Relaxed crystal structures

InGaF4 (Cmcm), relaxed in r2SCAN:
{"group": "Cmcm", "cell": {"a": 3.83, "b": 13.17, "c": 7.503}, "sites": [["In", "4c", 0, 0.2729, 0.25], ["Ga", "4a", 0, 0, 0], ["F", "4b", 0, 0.5, 0], ["F", "4c", 0, 0.0336, 0.25], ["F", "8f", 0, 0.1372, 0.5527]]}

KAgF4 (C2/m), relaxed in r2SCAN:
{"group": "C2/m", "cell": {"a": 6.136, "b": 5.851, "c": 5.798, "beta": 103.06}, "sites": [["K", "2a", 0, 0, 0], ["Ag", "2d", 0, 0.5, 0.5], ["F", "8j", 0.341, 0.2279, 0.2883]]}

HgGaF4 (P-1), relaxed in r2SCAN:
{"group": "P-1", "cell": {"a": 5.256, "b": 5.062, "c": 7.136, "alpha": 77, "beta": 86.48, "gamma": 89.49}, "sites": [["Ga", "1a", 0, 0, 0], ["Ga", "1e", 0.5, 0.5, 0], ["Hg", "2i", 0.3615, 0.8881, 0.4017], ["F", "2i", 1.0181, 0.8103, 0.2557], ["F", "2i", 0.496, 0.531, 0.2513], ["F", "2i", 0.1954, 0.2809, 0.0629], ["F", "2i", 0.6932, 0.1688, 0.0697]]}

HgInF4 (P-1), relaxed in r2SCAN:
{"group": "P-1", "cell": {"a": 5.718, "b": 5.411, "c": 7.164, "alpha": 74.39, "beta": 89.66, "gamma": 89.09}, "sites": [["In", "1a", 0, 0, 0], ["In", "1e", 0.5, 0.5, 0], ["Hg", "2i", 0.3801, 0.8624, 0.4201], ["F", "2i", 0.0639, 0.772, 0.2755], ["F", "2i", 0.5289, 0.5434, 0.2736], ["F", "2i", 0.1981, 0.2788, 0.0788], ["F", "2i", 0.6939, 0.1538, 0.0889]]}

HgAlF4 (P-1), relaxed in r2SCAN:
{"group": "P-1", "cell": {"a": 5.047, "b": 4.933, "c": 7.339, "alpha": 79.33, "beta": 85.54, "gamma": 89.48}, "sites": [["Al", "1a", 0, 0, 0], ["Al", "1e", 0.5, 0.5, 0], ["Hg", "2i", 0.3754, 0.8923, 0.3887], ["F", "2i", 0.0099, 0.8498, 0.2402], ["F", "2i", 0.4703, 0.5229, 0.2384], ["F", "2i", 0.2043, 0.282, 0.0377], ["F", "2i", 0.7002, 0.1873, 0.0566]]}

HgGaF4 (P-1), relaxed in r2SCAN:
{"group": "P-1", "cell": {"a": 3.816, "b": 7.478, "c": 7.707, "alpha": 56.55, "beta": 91.81, "gamma": 88.43}, "sites": [["Ga", "1a", 0, 0, 0], ["Ga", "1c", 0, 0.5, 0], ["Hg", "2i", 0.3348, 0.8664, 0.481], ["F", "2i", 0.0271, 0.7878, 0.2837], ["F", "2i", 0.0329, 0.3945, 0.2801], ["F", "2i", 0.0057, 0.2075, 0.0721], ["F", "1d", 0.5, 0, 0], ["F", "1e", 0.5, 0.5, 0]]}

HgSbF4 (P1), relaxed in r2SCAN:
{"group": "P1", "cell": {"a": 5.575, "b": 6.49, "c": 6.619, "alpha": 79.2, "beta": 82.6, "gamma": 87.05}, "sites": [["Sb", "1a", 0.05, 0.04, 0.97], ["Sb", "1a", 0.5737, 0.5026, -0.0696], ["Hg", "1a", 0.5065, 0.8149, 0.3873], ["Hg", "1a", 0.5479, 0.1458, 0.5346], ["F", "1a", 0.0942, 0.8883, 0.2556], ["F", "1a", 0.8339, 0.2278, 0.743], ["F", "1a", 0.5282, 0.5313, 0.2501], ["F", "1a", 0.4308, 0.437, 0.6628], ["F", "1a", 0.4014, 0.2489, 0.0574], ["F", "1a", 0.7534, 0.8777, 1.0127], ["F", "1a", 0.8809, 0.2435, 0.126], ["F", "1a", 0.2663, 0.6647, 0.9356]]}

HgGaF4 (P-1), relaxed in r2SCAN:
{"group": "P-1", "cell": {"a": 6.923, "b": 7.37, "c": 7.478, "alpha": 89.89, "beta": 78.53, "gamma": 88.1}, "sites": [["Hg", "2i", 0.0877, 0.0687, 0.1138], ["Hg", "2i", 0.0892, 0.4336, 0.6174], ["Ga", "2i", 0.4835, 0.754, 0.2492], ["Ga", "2i", 0.486, 0.7466, 0.7476], ["F", "2i", 0.221, 0.8133, 0.2977], ["F", "2i", 0.2245, 0.7073, 0.7659], ["F", "2i", 0.2391, 0.2209, 0.2862], ["F", "2i", 0.2408, 0.3033, 0.8118], ["F", "2i", 0.4424, 0.5043, 0.3121], ["F", "2i", 0.4448, 0.9996, 0.8106], ["F", "2i", 0.4793, 0.7023, 0.9998], ["F", "2i", 0.4808, 0.2033, 0.5077]]}

HgGaF4 (P-1), relaxed in r2SCAN:
{"group": "P-1", "cell": {"a": 7.535, "b": 7.427, "c": 7.95, "alpha": 112.98, "beta": 65.22, "gamma": 88.22}, "sites": [["Ga", "1a", 0, 0, 0], ["Ga", "1d", 0.5, 0, 0], ["Ga", "1c", 0, 0.5, 0], ["Ga", "1e", 0.5, 0.5, 0], ["Hg", "2i", 0.9209, 0.3497, 0.4762], ["Hg", "2i", 0.4354, 0.3415, 0.4816], ["F", "2i", 0.8528, 0.078, 0.2836], ["F", "2i", 0.3903, 0.0624, 0.2787], ["F", "2i", 0.8732, 0.6734, 0.2786], ["F", "2i", 0.3799, 0.6736, 0.2788], ["F", "2i", 0.9321, 0.2773, 0.0645], ["F", "2i", 0.5064, 0.2769, 0.0687], ["F", "2i", 0.2326, 0.0502, 0.0348], ["F", "2i", 0.2444, 0.4677, 1.0154]]}

HgGaF4 (P-1), relaxed in r2SCAN:
{"group": "P-1", "cell": {"a": 3.816, "b": 7.478, "c": 7.93, "alpha": 113.24, "beta": 64.9, "gamma": 88.45}, "sites": [["Ga", "1a", 0, 0, 0], ["Ga", "1c", 0, 0.5, 0], ["Hg", "2i", 0.8532, 0.3475, 0.4815], ["F", "2i", 0.7435, 0.0714, 0.2837], ["F", "2i", 0.753, 0.6749, 0.2802], ["F", "2i", 0.9335, 0.2798, 0.0723], ["F", "1d", 0.5, 0, 0], ["F", "1e", 0.5, 0.5, 0]]}

HgGaF4 (P21/c), relaxed in r2SCAN:
{"group": "P2_1/c", "cell": {"a": 5.258, "b": 5.048, "c": 14.63, "beta": 108.21}, "sites": [["Ga", "4e", 0.7458, 0.8403, 0.7486], ["Hg", "4e", 0.3085, 0.8584, 0.9506], ["F", "4e", 0.8931, 0.729, 0.8763], ["F", "4e", 0.3824, 0.4551, 0.8763], ["F", "4e", 0.9824, 0.1407, 0.7841], ["F", "4e", 0.476, 0.0304, 0.7835]]}
